Relaxed structures: Fr2CdSe2

One point defect at a time was put into Fr2CdSe2: Se vacancy; Cd vacancy; H interstitial. The perfect cell has 30 atoms. Its lattice was held, and the atoms relaxed.

Fr2CdSe2 (Ibam), relaxed in r2SCAN:
{"group": "Ibam", "cell": {"a": 7.759, "b": 14.86, "c": 7.061}, "sites": [["Cd", "4a", 0, 0, 0.25], ["Fr", "8j", 0.1678, 0.3532, 0.5], ["Se", "8j", 0.1833, 0.0988, 0.5]]}

Fr2CdSe2 (Ibam), relaxed in PBEsol:
{"group": "Ibam", "cell": {"a": 7.61, "b": 14.618, "c": 6.975}, "sites": [["Cd", "4a", 0, 0, 0.25], ["Fr", "8j", 0.1686, 0.3537, 0.5], ["Se", "8j", 0.1856, 0.0998, 0.5]]}

A neutral Se vacancy in Fr2CdSe2 (Ibam), 30-atom cell, relaxed in r2SCAN:
29
Lattice="-3.8797 7.4299 -3.5307 -3.8797 -7.4299 -3.5307 -7.7594 0 14.1227" pbc="T T T"
Cd -7.611 0.112 -4.93
Fr -5.141 -2.36 -3.489
Cd -7.65 0.1 -2.11
Se -6.347 -1.423 -0.152
Se -9.119 1.467 -0.172
Fr -6.628 -5.302 -0.005
Se -5.511 5.806 -0.026
Fr -2.552 -2.113 0.103
Se -1.348 1.418 0.144
Fr -5.195 2.166 0.053
Cd -7.785 -0.016 1.641
Fr -10.291 2.199 3.445
Fr -6.449 5.298 3.413
Fr -9.098 -5.25 3.509
Fr -5.291 -2.217 3.476
Se -9.204 -1.447 3.474
Se -6.434 1.474 3.483
Cd -7.801 0 5.273
Fr -12.92 2.182 7.018
Se -10.247 -5.963 7.116
Fr -10.315 -2.172 7.067
Se -6.382 -1.454 7.061
Se -9.195 1.47 7.09
Fr -9.055 5.255 7.065
Se -14.053 -1.426 7.22
Cd -7.766 -0.008 8.857
Se -9.168 -1.452 10.668
Fr -10.19 2.212 10.682
Cd -7.718 -0.041 12.479

A neutral Se vacancy in Fr2CdSe2 (Ibam), 30-atom cell, relaxed in PBEsol:
29
Lattice="-3.8049 7.3092 -3.4874 -3.8049 -7.3092 -3.4874 -7.6099 0 13.9497" pbc="T T T"
Cd -7.459 0.109 -4.876
Fr -5.047 -2.318 -3.442
Cd -7.496 0.101 -2.079
Se -6.212 -1.415 -0.154
Se -8.958 1.457 -0.175
Fr -6.493 -5.227 -0.005
Se -5.418 5.709 -0.027
Fr -2.496 -2.068 0.108
Se -1.336 1.404 0.148
Fr -5.103 2.129 0.057
Cd -7.638 -0.019 1.622
Fr -5.202 -2.178 3.429
Se -9.046 -1.438 3.432
Se -6.299 1.466 3.437
Fr -10.081 2.159 3.398
Fr -6.316 5.221 3.362
Fr -8.933 -5.171 3.464
Cd -7.653 0 5.209
Fr -12.679 2.143 6.928
Se -10.036 -5.851 7.031
Fr -10.107 -2.129 6.982
Se -6.24 -1.444 6.972
Se -9.032 1.462 7.004
Fr -8.889 5.175 6.976
Se -13.764 -1.414 7.142
Cd -7.617 -0.01 8.748
Se -9.008 -1.443 10.538
Fr -9.974 2.175 10.556
Cd -7.567 -0.046 12.326

A neutral Cd vacancy in Fr2CdSe2 (Ibam), 30-atom cell, spin-polarized, relaxed in r2SCAN:
{"group": "C2", "cell": {"a": 10.491, "b": 14.86, "c": 16.114, "beta": 103.52}, "sites": [["Cd", "2b", 0, 0.2487, 0.5], ["Cd", "4c", 0.1603, 0.2484, 0.3349], ["Cd", "4c", 0.1776, 0.7513, 0.8272], ["Fr", "4c", 0.0178, 0.3978, 0.1423], ["Fr", "4c", 0.0347, 0.5996, 0.6365], ["Fr", "4c", 0.1219, 0.8944, 0.1755], ["Fr", "4c", 0.1444, 0.0998, 0.6945], ["Fr", "4c", 0.1912, 0.8942, 0.4671], ["Fr", "4c", 0.2161, 0.1147, 0.9727], ["Se", "4c", 0.0219, 0.6524, 0.1495], ["Se", "4c", 0.0466, 0.3461, 0.6452], ["Se", "4c", 0.1161, 0.1512, 0.1891], ["Se", "4c", 0.1336, 0.8482, 0.6832], ["Se", "4c", 0.2034, 0.148, 0.478], ["Se", "4c", 0.2133, 0.8546, 0.9654]]}

A neutral Cd vacancy in Fr2CdSe2 (Ibam), 30-atom cell, spin-polarized, relaxed in PBEsol:
{"group": "C2", "cell": {"a": 10.323, "b": 14.618, "c": 15.89, "beta": 103.89}, "sites": [["Cd", "2b", 0, 0.2466, 0.5], ["Cd", "4c", 0.1625, 0.2477, 0.3335], ["Cd", "4c", 0.1715, 0.7525, 0.8304], ["Fr", "4c", 0.02, 0.3989, 0.1426], ["Fr", "4c", 0.0353, 0.5987, 0.6369], ["Fr", "4c", 0.1219, 0.8915, 0.1699], ["Fr", "4c", 0.1413, 0.0989, 0.6947], ["Fr", "4c", 0.1942, 0.8926, 0.4681], ["Fr", "4c", 0.2262, 0.1196, 0.9726], ["Se", "4c", 0.0297, 0.6478, 0.1576], ["Se", "4c", 0.0459, 0.3453, 0.6453], ["Se", "4c", 0.1202, 0.1505, 0.1875], ["Se", "4c", 0.1299, 0.8482, 0.6825], ["Se", "4c", 0.2047, 0.146, 0.4778], ["Se", "4c", 0.2189, 0.8637, 0.9645]]}

A neutral H interstitial in Fr2CdSe2 (Ibam), 30-atom cell, spin-polarized, relaxed in r2SCAN:
{"group": "C2", "cell": {"a": 10.491, "b": 14.86, "c": 16.114, "beta": 103.52}, "sites": [["Cd", "2a", 0, 0.583, 0], ["Cd", "2b", 0, 0.0826, 0.5], ["Cd", "4c", 0.1662, 0.5837, 0.833], ["Cd", "4c", 0.1668, 0.0835, 0.3333], ["Fr", "4c", 0.0285, 0.9363, 0.1394], ["Fr", "4c", 0.0291, 0.7314, 0.6393], ["Fr", "4c", 0.138, 0.4363, 0.1941], ["Fr", "4c", 0.1383, 0.2304, 0.694], ["Fr", "4c", 0.1956, 0.2302, 0.9729], ["Fr", "4c", 0.1961, 0.4354, 0.4729], ["H", "2b", 0, 0.583, 0.5], ["Se", "4c", 0.0392, 0.6821, 0.1442], ["Se", "4c", 0.0393, 0.9855, 0.6451], ["Se", "4c", 0.1268, 0.4854, 0.6881], ["Se", "4c", 0.1275, 0.182, 0.1888], ["Se", "4c", 0.2052, 0.4842, 0.9771], ["Se", "4c", 0.2063, 0.1809, 0.4783]]}

A neutral H interstitial in Fr2CdSe2 (Ibam), 30-atom cell, spin-polarized, relaxed in PBEsol:
{"group": "C2", "cell": {"a": 10.323, "b": 14.618, "c": 15.89, "beta": 103.89}, "sites": [["Cd", "2a", 0, 0.5832, 0], ["Cd", "2b", 0, 0.0826, 0.5], ["Cd", "4c", 0.1663, 0.0834, 0.3331], ["Cd", "4c", 0.1664, 0.5837, 0.8331], ["Fr", "4c", 0.029, 0.9369, 0.1397], ["Fr", "4c", 0.0293, 0.7301, 0.6393], ["Fr", "4c", 0.1376, 0.4369, 0.1939], ["Fr", "4c", 0.1377, 0.2297, 0.6937], ["Fr", "4c", 0.1959, 0.4366, 0.4731], ["Fr", "4c", 0.196, 0.2297, 0.973], ["H", "2b", 0, 0.5832, 0.5], ["Se", "4c", 0.0406, 0.683, 0.145], ["Se", "4c", 0.0408, 0.9842, 0.6457], ["Se", "4c", 0.1257, 0.4843, 0.6874], ["Se", "4c", 0.1258, 0.1831, 0.1878], ["Se", "4c", 0.207, 0.4834, 0.9781], ["Se", "4c", 0.2079, 0.182, 0.4787]]}
